Relaxed structures: Pn-3m SiC2N4(100) on Pnma YF3(010)

2 cells of SiC2N4(100) on 3 of YF3(010), with [010] along [100]; the film is strained by −2.0% and −4.1% in the plane and +6.5% along its normal. The learned potential PET-MAD placed the film on the substrate, for up to three pairs of terminations. DFT then relaxed up to 6 Å on each side of the interface, with the rest of the substrate held and the rest of the film rigid, and the same atoms of each slab alone.

The interface (24 C, 108 F, 48 N, 12 Si and 36 Y atoms), relaxed in r2SCAN+rVV10:
228
Lattice="0 6.3697 0 -13.0189 0 0 0 0 53.76" pbc="T T F"
F -9.278 1.006 6.581
F -4.939 1.006 6.581
F -0.599 1.006 6.581
F -10.25 4.191 6.581
F -5.91 4.191 6.581
F -1.571 4.191 6.581
F -11.294 0.131 7.805
F -6.954 0.131 7.805
F -2.614 0.131 7.805
Y -10.507 2.375 7.849
Y -6.168 2.375 7.849
Y -1.828 2.375 7.849
F -12.57 3.318 7.805
F -8.231 3.318 7.805
F -3.891 3.318 7.805
Y -9.02 5.559 7.848
Y -4.68 5.559 7.848
Y -0.341 5.559 7.848
F -9.229 1.052 9.165
F -4.889 1.052 9.165
F -0.55 1.052 9.165
F -10.299 4.237 9.167
F -5.959 4.237 9.167
F -1.619 4.237 9.167
F -11.368 2.14 10
F -7.028 2.14 10
F -2.689 2.14 10
F -12.499 5.327 10
F -8.159 5.327 10
F -3.819 5.327 10
Y -12.746 0.836 11.292
Y -8.407 0.836 11.292
Y -4.067 0.836 11.292
F -9.048 3.051 11.301
F -4.709 3.051 11.301
F -0.369 3.051 11.301
Y -11.126 4.021 11.292
Y -6.786 4.021 11.292
Y -2.446 4.021 11.292
F -10.478 6.234 11.302
F -6.138 6.234 11.302
F -1.799 6.234 11.302
F -11.36 2.127 12.58
F -7.02 2.127 12.58
F -2.68 2.127 12.58
F -12.508 5.311 12.58
F -8.169 5.311 12.58
F -3.829 5.311 12.58
F -9.19 1.058 13.443
F -4.85 1.058 13.443
F -0.511 1.058 13.443
F -10.338 4.243 13.443
F -5.999 4.243 13.443
F -1.659 4.243 13.443
F -11.218 0.134 14.72
F -6.879 0.134 14.72
F -2.539 0.134 14.72
Y -10.578 2.351 14.72
Y -6.238 2.351 14.72
Y -1.898 2.351 14.72
F -12.65 3.319 14.72
F -8.31 3.319 14.72
F -3.97 3.319 14.72
Y -8.951 5.535 14.72
Y -4.611 5.535 14.72
Y -0.272 5.535 14.72
F -9.19 1.058 15.998
F -4.85 1.058 15.998
F -0.511 1.058 15.998
F -10.338 4.243 15.998
F -5.999 4.243 15.998
F -1.659 4.243 15.998
F -11.36 2.127 16.86
F -7.02 2.127 16.86
F -2.68 2.127 16.86
F -12.508 5.311 16.86
F -8.169 5.311 16.86
F -3.829 5.311 16.86
Y -12.747 0.834 18.138
Y -8.408 0.834 18.138
Y -4.068 0.834 18.138
F -9.049 3.051 18.138
F -4.709 3.051 18.138
F -0.369 3.051 18.138
Y -11.121 4.019 18.138
Y -6.781 4.019 18.138
Y -2.441 4.019 18.138
F -10.48 6.236 18.138
F -6.14 6.236 18.138
F -1.801 6.236 18.138
F -11.36 2.127 19.416
F -7.02 2.127 19.416
F -2.68 2.127 19.416
F -12.508 5.311 19.416
F -8.169 5.311 19.416
F -3.829 5.311 19.416
F -9.19 1.058 20.278
F -4.85 1.058 20.278
F -0.511 1.058 20.278
F -10.338 4.243 20.278
F -5.999 4.243 20.278
F -1.659 4.243 20.278
F -12.646 3.311 21.536
F -8.311 3.313 21.536
Y -8.928 5.541 21.51
F -6.867 0.129 21.558
F -2.52 0.135 21.568
F -11.24 0.173 21.577
Y -1.909 2.349 21.595
Y -10.592 2.362 21.575
Y -6.23 2.365 21.55
F -3.945 3.316 21.552
Y -4.617 5.525 21.556
Y -0.28 5.519 21.558
F -9.183 1.064 22.806
F -4.84 1.057 22.809
F -0.489 1.056 22.846
F -10.317 4.29 22.786
F -5.945 4.202 22.869
F -1.603 4.189 22.904
F -8.186 5.216 23.619
F -3.759 5.345 23.639
F -6.98 2.085 23.656
F -12.447 5.289 23.684
F -2.731 2.113 23.847
F -11.456 2.4 23.871
F -10.518 0.246 24.848
Y -8.303 0.737 24.888
Y -12.736 0.813 24.93
Y -4.2 0.771 24.947
F -6.221 6.121 24.889
F -9.036 2.869 25
Y -10.764 4.314 24.972
Y -6.85 3.899 25.122
Y -2.493 4.091 25.117
F -1.754 6.283 25.079
F -4.684 3.005 25.162
F -0.654 2.718 25.307
F -8.854 5.186 25.965
F -3.962 5.402 26.128
F -6.982 1.873 26.174
F -12.218 5.394 26.172
F -11.198 2.628 26.673
F -3.531 1.577 27.098
N -1.817 4.154 27.289
N -6.524 4.463 27.257
C -5.804 3.803 27.94
C -0.807 3.934 27.871
Si -11.591 2.632 28.306
N -12.057 1.015 28.483
N -12.784 3.744 28.543
Si -4.08 1.841 28.637
N -5.062 3.164 28.702
N -4.824 0.377 29.014
N -10.141 2.992 29.055
C -12.68 0.421 29.356
C -5.842 0.041 29.574
N -2.707 2.064 29.604
C -9.456 3.594 29.855
C -2.43 3.128 30.13
N -6.872 6.058 30.088
N -0.252 6.181 30.189
N -8.753 4.121 30.672
N -2.176 4.165 30.675
Si -7.645 5.228 31.327
Si -1.098 5.273 31.333
N -8.523 0.018 32.205
N -2.013 0.018 32.205
N -12.986 4.351 32.192
N -6.477 4.351 32.192
C -9.135 0.588 33.068
C -2.625 0.588 33.068
C -12.382 3.794 33.075
C -5.873 3.794 33.075
N -9.755 1.171 33.918
N -3.246 1.171 33.918
N -11.777 3.221 33.945
N -5.267 3.221 33.945
Si -10.762 2.188 34.836
Si -4.253 2.188 34.836
N -11.73 1.217 35.812
N -5.221 1.217 35.812
N -9.783 3.147 35.811
N -3.274 3.147 35.811
C -12.387 0.59 36.604
C -5.878 0.59 36.604
C -9.136 3.779 36.61
C -2.627 3.779 36.61
N -8.489 4.406 37.401
N -1.98 4.406 37.401
N -6.53 6.332 37.394
N -0.021 6.332 37.394
Si -7.506 5.37 38.369
Si -0.997 5.37 38.369
N -8.523 0.018 39.277
N -2.013 0.018 39.277
N -12.986 4.351 39.264
N -6.477 4.351 39.264
C -9.135 0.588 40.141
C -2.625 0.588 40.141
C -12.382 3.794 40.147
C -5.873 3.794 40.147
N -9.755 1.171 40.991
N -3.246 1.171 40.991
N -11.777 3.221 41.017
N -5.267 3.221 41.017
Si -10.732 2.217 41.856
Si -4.222 2.217 41.856
N -9.702 3.186 42.797
N -3.193 3.186 42.797
N -11.685 1.249 42.886
N -5.176 1.249 42.886
C -12.671 0.612 43.104
C -6.162 0.612 43.104
N -7.125 6.245 43.297
N -0.615 6.245 43.297
C -9.59 4.162 43.479
C -3.08 4.162 43.479
N -9.497 5.148 44.192
N -2.988 5.148 44.192
Si -8.457 0.07 44.304
Si -1.948 0.07 44.304
N -8.574 1.347 45.241
N -2.064 1.347 45.241
C -9.351 1.686 46.234
C -2.842 1.686 46.234
N -9.978 2.041 47.157
N -3.469 2.041 47.157

The strained slab of Pn-3m SiC2N4(100) alone (24 C, 48 N and 12 Si atoms), relaxed in r2SCAN+rVV10:
84
Lattice="0 6.3697 0 -13.0189 0 0 0 0 33.6" pbc="T T F"
N -5.444 2.907 7.213
C -6.732 2.935 7.37
N -7.901 2.989 7.494
N -2.804 2.078 7.609
C -1.68 2.432 7.714
N -0.507 2.857 7.788
Si -4.494 1.957 8.131
N -4.918 0.294 8.279
Si -12.113 2.418 8.484
N -10.929 3.471 8.797
C -5.937 6.259 8.798
N -11.934 0.82 8.919
C -12.863 0.028 9.099
N -0.723 5.604 9.273
N -6.967 5.853 9.289
C -9.897 3.772 9.41
N -4.345 2.456 9.814
N -8.981 4.115 10.078
C -3.438 3.153 10.187
N -2.486 3.791 10.579
Si -7.717 5.17 10.608
Si -1.383 5.006 10.756
N -6.534 4.312 11.487
N -0.025 4.312 11.487
N -8.58 6.348 11.5
N -2.071 6.348 11.5
C -9.192 0.548 12.363
C -2.683 0.548 12.363
C -12.44 3.755 12.369
C -5.931 3.755 12.369
N -9.813 1.131 13.213
N -3.303 1.131 13.213
N -11.834 3.181 13.239
N -5.325 3.181 13.239
Si -10.82 2.148 14.13
Si -4.311 2.148 14.13
N -11.788 1.177 15.107
N -5.279 1.177 15.107
N -9.841 3.107 15.105
N -3.331 3.107 15.105
C -12.445 0.55 15.899
C -5.936 0.55 15.899
C -9.194 3.739 15.904
C -2.685 3.739 15.904
N -8.547 4.366 16.696
N -2.037 4.366 16.696
N -6.588 6.292 16.688
N -0.078 6.292 16.688
Si -7.564 5.33 17.663
Si -1.054 5.33 17.663
N -6.534 4.312 18.559
N -0.025 4.312 18.559
N -8.58 6.348 18.572
N -2.071 6.348 18.572
C -9.192 0.548 19.435
C -2.683 0.548 19.435
C -12.44 3.755 19.441
C -5.931 3.755 19.441
N -9.813 1.131 20.285
N -3.303 1.131 20.285
N -11.834 3.181 20.311
N -5.325 3.181 20.311
Si -10.789 2.178 21.151
Si -4.28 2.178 21.151
N -9.76 3.146 22.092
N -3.25 3.146 22.092
N -11.743 1.21 22.181
N -5.233 1.21 22.181
C -12.729 0.572 22.398
C -6.22 0.572 22.398
N -7.182 6.205 22.591
N -0.673 6.205 22.591
C -9.647 4.122 22.774
C -3.138 4.122 22.774
N -9.555 5.108 23.486
N -3.045 5.108 23.486
Si -8.515 0.03 23.599
Si -2.005 0.03 23.599
N -8.631 1.307 24.536
N -2.122 1.307 24.536
C -9.409 1.646 25.529
C -2.9 1.646 25.529
N -10.036 2.002 26.451
N -3.526 2.002 26.451
